Relaxed structures from a DFT study of the gas-phase ligand exchange SnCl2 + Al(CH3)3 → Sn(CH3)Cl + Al(CH3)2Cl

They can include metastable forms and fragments. Learned potentials proposed many of the starting structures.

A free molecule (1 C, 1 Cl, 3 H and 1 Sn atoms, singlet), relaxed in ωB97X-D3(BJ):
6
pbc="F F F"
Sn -1.42 -0.163 -0.84
C 0.213 -0.327 0.565
H 1.13 -0.618 0.025
H 0.405 0.66 1.018
H 0.016 -1.059 1.363
Cl -0.343 1.506 -2.133

The products' complex (1 Al, 3 C, 2 Cl, 9 H and 1 Sn atoms, singlet), relaxed in ωB97X-D3(BJ):
16
pbc="F F F"
Sn -1.163 -1.257 2.251
Cl -0.783 -1.838 -0.253
Cl -1.005 1.158 1.304
Al -0.47 0.37 -0.78
C -1.9 0.891 -1.986
H -1.908 1.982 -2.153
H -1.79 0.411 -2.974
H -2.89 0.61 -1.59
C 0.968 -1.283 2.604
H 1.313 -2.323 2.729
H 1.522 -0.825 1.772
H 1.199 -0.73 3.529
C 1.431 0.659 -1.063
H 1.776 0.155 -1.982
H 1.654 1.734 -1.177
H 2.047 0.283 -0.23

An intermediate (1 Al, 3 C, 2 Cl, 9 H and 1 Sn atoms, singlet), relaxed in ωB97X-D3(BJ):
16
pbc="F F F"
Sn 1.522 0.513 2.357
Cl 1.159 -1.8 1.306
Cl -0.535 0.466 3.535
Al 0.036 -0.476 -0.198
C -1.863 -0.773 0.087
H -2.137 -1.823 -0.111
H -2.154 -0.547 1.125
H -2.483 -0.146 -0.579
C 1 -0.655 -1.883
H 2.075 -0.435 -1.773
H 0.602 0.024 -2.658
H 0.919 -1.681 -2.28
C 0.534 1.529 0.396
H 0.185 2.272 1.135
H 1.428 1.927 -0.109
H -0.287 1.606 -0.348

The reactants' complex (1 Al, 3 C, 2 Cl, 9 H and 1 Sn atoms, singlet), relaxed in ωB97X-D3(BJ):
16
pbc="F F F"
Sn 0.046 -2.298 -0.21
Cl 1.197 -3.254 1.596
Cl 1.328 -3.193 -1.953
Al -0.338 0.517 0.033
C -1.295 1.196 -1.521
H -1.022 0.66 -2.445
H -2.389 1.137 -1.403
H -1.048 2.26 -1.687
C 1.59 0.056 -0.251
H 2.145 -0.593 0.445
H 1.971 1.077 -0.034
H 1.898 -0.176 -1.281
C -0.934 0.625 1.886
H -0.665 1.607 2.315
H -2.026 0.52 1.988
H -0.457 -0.14 2.522
